Relaxed structures: amorphous Fe79B14Si7

A learned potential made each cell by melting and quenching, and DFT then relaxed it at 0 K.

A cell of the glass, with its volume free (14 B, 79 Fe and 7 Si atoms), relaxed in r2SCAN:
100
Lattice="10.3133 0 0 0 10.3133 0 0 0 10.3133" pbc="T T T"
Fe 4.775 6.484 0.032
B 2.48 2.809 0.374
Si 9.28 5.571 0.383
Fe 0.516 2.009 0.615
Fe 1.619 10.234 0.822
Fe 3.954 4.119 0.898
Fe 6.577 4.865 0.902
Fe 7.645 9.198 0.898
Fe 3.656 1.248 0.952
Fe 5.913 2.458 1.088
Fe 8.665 3.507 1.148
Fe 1.198 4.37 1.068
Fe 2.676 6.409 1.067
B 1.506 8.284 1.167
Fe 3.628 8.711 1.392
Fe 8.187 1.202 1.596
Fe 0.47 6.762 1.758
Fe 8.296 7.112 1.858
Fe 5.575 10.253 1.866
Fe 5.957 7.453 2.032
Fe 9.909 9.337 2.035
B 4.689 5.682 2.088
B 0.112 3.014 2.377
Fe 2.511 2.682 2.598
B 7.148 3.293 2.556
B 4.672 1.744 2.715
Fe 9.823 4.964 2.777
B 3.844 7.086 2.861
Fe 0.557 1.125 3.042
Fe 5.05 3.764 3.023
Fe 3.186 0.328 3.1
Fe 2.691 5.32 3.127
Fe 7.313 5.259 3.202
Fe 1.94 8.301 3.269
Fe 7.463 9.433 3.252
B 8.911 0.633 3.501
Fe 6.658 1.517 3.515
Si 9.525 7.282 3.659
Fe 4.828 8.682 3.717
Fe 8.792 2.774 3.877
Fe 0.948 3.589 4.239
Fe 5.149 5.986 4.222
B 1.509 10.167 4.264
Fe 7.239 7.421 4.46
Fe 9.9 9.362 4.527
Fe 0.953 6.186 4.739
Fe 4.558 1.815 4.827
Fe 3.404 4.028 4.9
Fe 8.898 5.123 4.933
Fe 6.428 3.825 5.095
Fe 2.223 1.622 5.215
Si 3.466 9.681 5.244
Fe 8.079 0.401 5.35
Fe 3.1 7.074 5.26
Fe 10.196 1.336 5.45
B 6.674 1.799 5.59
Fe 5.773 10.198 5.558
B 9.875 3.443 5.668
Fe 9.496 7.408 5.924
Fe 5.245 7.753 6.019
Fe 1.381 9.35 6.097
Fe 7.268 5.946 6.46
Fe 2.106 5.2 6.644
Fe 4.859 5.175 6.576
Fe 7.451 8.611 6.556
Fe 8.209 3.068 6.696
B 1.144 0.879 7.087
Fe 1.004 3.044 7.056
Fe 9.988 5.176 7.092
Fe 3.376 0.774 7.225
Fe 5.592 2.395 7.194
Si 3.421 3.183 7.161
Fe 9.62 9.511 7.311
B 6.595 4.17 7.375
Fe 1.091 7.393 7.435
Fe 3.422 8.616 7.455
Fe 7.458 0.831 7.555
Si 5.55 9.657 7.827
Fe 9.726 1.521 8.148
Si 8.822 7.148 8.124
Fe 3.486 6.312 8.234
Fe 6.006 7.148 8.157
Fe 1.343 9.786 8.62
Fe 7.995 4.999 8.735
Fe 7.66 9.048 8.897
Fe 1.903 1.752 8.975
Fe 5.307 4.509 8.99
Fe 2.559 4.244 9.14
Fe 7.247 2.814 9.232
Fe 10.05 3.698 9.187
Fe 4.352 2.281 9.28
Fe 0.907 5.932 9.321
Fe 3.744 10.034 9.467
Fe 2.366 7.944 9.624
Fe 6.236 0.66 9.831
Fe 9.43 0.074 9.975
B 8.968 2.048 10.043
Fe 10.043 8.109 10.023
Fe 7.296 6.925 10.087
Si 5.579 8.66 10.216

A cell of the glass, with its volume free (14 B, 79 Fe and 7 Si atoms), relaxed in r2SCAN:
100
Lattice="10.3165 0 0 0 10.3165 0 0 0 10.3165" pbc="T T T"
Fe 3.592 0.326 0.229
Fe 4.666 5.056 0.166
Fe 0.544 6.161 0.217
Fe 5.871 9.615 0.344
B 9.104 0.56 0.476
Fe 6.468 6.96 0.52
Fe 0.939 10.301 0.482
Si 8.56 5.128 0.566
Fe 8.221 2.739 0.653
Fe 4.066 8.049 0.81
Fe 5.776 1.88 0.986
Fe 0.262 3.913 1.056
Si 2.719 6.22 1.138
Fe 1.805 1.875 1.416
Fe 6.554 4.298 1.45
Fe 1.459 8.198 1.62
Fe 9.222 7.149 1.66
B 7.499 8.407 1.742
B 3.815 1.822 1.76
Fe 2.835 3.964 1.794
Fe 7.465 0.275 1.897
Fe 9.57 9.418 1.938
Fe 9.721 1.694 2.138
Fe 3.092 9.847 2.436
Fe 4.836 5.758 2.531
Fe 5.588 8.406 2.58
Fe 7.224 6.35 2.679
Fe 5.235 0.641 2.911
Fe 4.936 3.28 2.917
Fe 8.793 4.345 2.946
Fe 0.855 5.858 2.858
Si 0.882 3.335 3.181
Fe 7.241 2.325 3.287
Fe 3.127 7.208 3.421
B 6.651 4.453 3.6
Fe 1.023 0.614 3.697
Fe 3.064 1.915 3.725
B 9.195 6.468 3.708
Fe 0.252 8.181 3.78
Fe 7.853 8.385 3.807
Si 8.974 0.202 3.882
Fe 2.744 4.724 4.203
Fe 9.508 2.32 4.594
Fe 5.52 7.041 4.581
Fe 2.386 9.081 4.65
Fe 4.836 9.464 4.768
Fe 10.152 4.863 4.983
Fe 7.649 5.796 4.972
Fe 5.144 1.753 5.088
Fe 7.075 0.406 5.28
Fe 1.443 2.846 5.298
Fe 5.402 4.284 5.281
Fe 1.443 6.751 5.46
Fe 7.639 3.348 5.578
Fe 9.335 7.291 5.705
B 8.782 9.388 5.665
Fe 3.737 6.214 5.996
Fe 2.883 0.635 6.051
Si 3.493 3.14 6.088
Fe 7.126 8.253 6.085
Si 0.57 1.025 6.206
Fe 0.5 9.09 6.271
B 4.926 0.258 6.56
Fe 1.628 4.754 6.803
Si 4.968 8.171 6.781
Fe 9.962 3.05 6.898
Fe 6.095 6.017 6.878
Fe 2.643 8.339 7.04
Fe 8.711 5.054 7.106
Fe 8.746 0.837 7.185
Fe 6.243 1.979 7.224
B 8.036 6.913 7.317
B 6.518 4.039 7.366
B 2.564 6.371 7.754
Fe 0.433 6.743 7.833
Fe 8.877 8.82 7.776
Fe 1.877 2.609 7.895
Fe 4.365 4.363 7.924
Fe 6.39 10.023 7.876
Fe 3.981 1.467 8.049
Fe 1.394 10.249 8.285
Fe 8.144 3.067 8.36
Fe 6.588 7.818 8.577
Fe 4.201 9.4 8.644
Fe 4.406 6.783 8.697
Fe 10.269 4.359 8.951
Fe 6.879 5.29 9.071
B 9.527 10.304 9.13
Fe 5.938 3.116 9.328
Fe 8.776 6.743 9.281
B 5.44 0.965 9.411
Fe 2.347 5.028 9.351
Fe 7.559 0.991 9.452
Fe 2.26 7.783 9.451
B 2.05 1.446 9.634
Fe 10.209 1.913 9.566
Fe 0.014 8.426 9.793
B 1.585 3.155 9.963
Fe 3.658 2.784 10.092
Fe 8.101 8.982 10.209

A cell of the glass, with its volume free (14 B, 79 Fe and 7 Si atoms), relaxed in r2SCAN:
100
Lattice="10.3133 0 0 0 10.3133 0 0 0 10.3133" pbc="T T T"
Fe 5.557 0.894 0.036
Fe 2.19 3.389 0.049
Fe 3.599 7.601 0.394
Fe 7.808 9.437 0.37
Fe 4.682 3.239 0.786
Fe 1.687 0.819 0.989
Fe 1.174 7.015 1.037
B 0.601 9.286 1.031
Fe 3.963 9.765 0.999
Fe 9.365 0.632 1.327
B 3.869 1.42 1.345
Fe 7.235 2.004 1.297
Fe 5.148 5.998 1.348
B 3.349 4.632 1.526
Fe 10.21 2.915 1.577
Fe 9.129 5.948 1.835
Si 6.973 4.377 1.897
Fe 7.28 7.653 2.034
Fe 1.296 4.778 2.104
Fe 2.593 2.754 2.207
Fe 9.782 8.322 2.345
Fe 6.226 10.017 2.265
Fe 2.145 8.729 2.462
Si 4.732 8.04 2.601
Fe 3.014 6.391 2.661
Fe 5.298 1.939 2.88
Fe 0.617 0.409 3.074
Fe 3.323 0.475 3.146
Fe 8.636 1.988 3.244
Fe 4.645 4.366 3.212
Fe 0.633 6.598 3.527
Fe 8.364 9.704 3.461
Fe 6.818 5.921 3.723
Fe 9.443 4.563 3.793
Fe 0.76 2.661 4.103
B 5.275 10.302 4.095
Fe 6.802 3.477 4.176
Si 3.185 2.648 4.294
Fe 6.332 8.443 4.328
Fe 8.682 7.271 4.402
Fe 7.011 0.925 4.74
Fe 2.085 4.797 4.656
Fe 4.598 6.345 4.657
Fe 0.479 8.728 4.724
Fe 3.703 9.06 4.704
Si 2.379 7.14 5
Fe 9.646 0.577 5.089
Fe 2.054 0.589 5.336
Fe 4.581 1.331 5.43
Fe 8.768 2.678 5.553
B 6.191 5.065 5.597
Fe 4.4 3.965 5.771
Fe 8.275 5.107 5.857
Si 0.218 4.124 6.077
Fe 0.359 6.452 6.127
Fe 8.181 9.184 6.153
Fe 6.611 7.045 6.285
Fe 5.64 9.733 6.289
Fe 2.365 2.949 6.426
B 0.574 9.875 6.424
Fe 6.458 3.092 6.508
B 8.699 7.113 6.581
Fe 4.263 7.76 6.639
B 3.585 10.057 6.65
B 4.999 5.676 6.791
Fe 2.06 8.517 6.944
Fe 7.51 1.105 7.104
Fe 2.867 5.811 7.057
Fe 9.786 0.856 7.458
B 0.664 2.497 7.528
Fe 4.611 1.418 7.745
Fe 10.02 8.437 7.653
Fe 1.854 0.535 7.814
Fe 6.873 5.069 7.846
B 5.825 8.31 7.828
Fe 8.918 3.317 7.913
Fe 1.248 4.38 8.221
Fe 9.248 5.833 8.209
Fe 4.115 3.93 8.254
B 2.288 2.546 8.407
Fe 7.698 7.788 8.377
B 3.107 7.424 8.549
B 8.534 9.732 8.486
Fe 4.098 9.365 8.632
Fe 6.53 9.994 8.604
Fe 5.035 6.608 8.682
Fe 1.136 6.831 8.697
Fe 6.381 2.663 8.925
Fe 8.283 1.334 9.498
Fe 0.279 2.279 9.569
Fe 10.246 10.184 9.593
Fe 3.265 1.304 9.665
Si 5.811 4.742 9.846
Fe 1.916 8.963 9.753
Fe 2.917 5.545 9.933
Fe 9.563 7.789 10.133
Fe 8.205 3.892 10.154
Fe 0.107 5.025 10.232
Fe 7.501 6.307 10.273
Si 5.83 8.294 10.282

A cell of the glass, with its volume free (14 B, 79 Fe and 7 Si atoms), relaxed in r2SCAN:
100
Lattice="10.3239 0 0 0 10.3239 0 0 0 10.3239" pbc="T T T"
Fe 0.868 9.869 0.176
Fe 0.326 2.034 0.271
Fe 1.756 4.743 0.266
Fe 7.105 8.194 0.358
Si 6.009 5.689 0.548
B 9.129 6.939 0.612
Fe 1.112 7.479 0.572
B 6.962 1.388 0.67
Fe 8.64 0.149 0.772
Fe 8.555 4.754 0.805
Fe 5.72 10.061 0.917
Fe 3.544 6.358 0.977
Fe 6.47 3.364 1.083
B 2.257 0.8 1.242
Fe 4.102 3.993 1.614
Fe 2.975 9.09 1.608
Fe 4.312 1.489 1.809
Fe 9.456 8.605 1.797
Fe 8.601 2.174 1.915
Fe 2.082 2.666 1.961
Fe 5.249 7.725 2.007
Fe 7.727 6.71 2.211
Si 10.3 3.733 2.281
Fe 0.34 0.865 2.419
Fe 10.266 6.273 2.432
B 2.194 7.109 2.428
Fe 6.736 1.047 2.81
Fe 1.958 4.88 2.784
Fe 6.001 5.284 2.835
Fe 7.18 9.036 2.856
Si 5.711 2.994 3.265
Fe 8.028 4.089 3.27
Fe 0.999 8.721 3.4
Fe 4.92 9.805 3.44
Fe 2.666 0.569 3.46
Fe 3.869 5.961 3.525
Fe 3.552 3.22 3.991
B 1.674 6.554 3.972
Fe 8.878 0.004 4.087
Fe 8.942 7.846 4.093
Fe 3.336 8.138 4.118
Fe 1.28 2.721 4.158
Fe 9.363 2.288 4.349
Fe 5.947 7.243 4.338
B 0.739 0.429 4.462
Fe 10.297 4.88 4.51
B 6.661 0.084 4.708
Fe 7.947 5.86 4.874
Fe 7.113 2.291 5.053
Fe 5.466 4.546 5.091
Fe 4.801 1.357 5.198
Fe 0.366 7.059 5.415
B 8.622 3.875 5.472
Fe 2.532 4.937 5.459
Fe 2.231 9.612 5.642
Fe 7.443 8.649 5.731
Fe 2.434 1.783 5.948
Fe 5.09 9.187 5.876
Fe 10.069 9.263 5.973
B 3.918 3.251 6.109
Fe 0.046 1.17 6.284
Fe 4.52 6.786 6.285
Fe 0.407 3.493 6.38
B 7.089 4.163 6.442
Fe 7.863 0.536 6.485
Si 2.37 7.376 6.455
B 3.682 0.205 6.752
Fe 6.696 6.274 6.85
Fe 8.871 5.084 7.176
Fe 8.973 7.359 7.186
Fe 8.521 2.71 7.329
Fe 4.847 4.605 7.336
Fe 0.893 5.707 7.281
Fe 6.088 2.385 7.375
B 8.573 9.335 7.64
Fe 2.549 4.023 7.807
Fe 3.781 1.985 7.886
Fe 3.705 8.633 7.906
Si 1.282 2.065 8.12
Fe 6.651 8.496 8.127
Fe 2.006 10.297 8.068
Si 5.231 0.119 8.213
Fe 0.864 8.212 8.159
Fe 9.754 0.535 8.615
Fe 6.731 4.248 8.805
Fe 5.277 6.551 8.823
Fe 0.247 3.839 8.93
Fe 2.713 6.467 8.912
Fe 7.404 0.377 8.992
B 8.717 4.456 9.085
Fe 7.76 6.389 9.241
Fe 10.137 6.127 9.343
Fe 9.175 8.54 9.505
Fe 4.248 4.385 9.621
B 2.401 8.667 9.606
Fe 5.36 2.023 9.766
Fe 8.29 2.491 9.796
Fe 3.537 0.143 9.983
Fe 2.742 2.437 10.058
Si 4.55 8.335 10.083
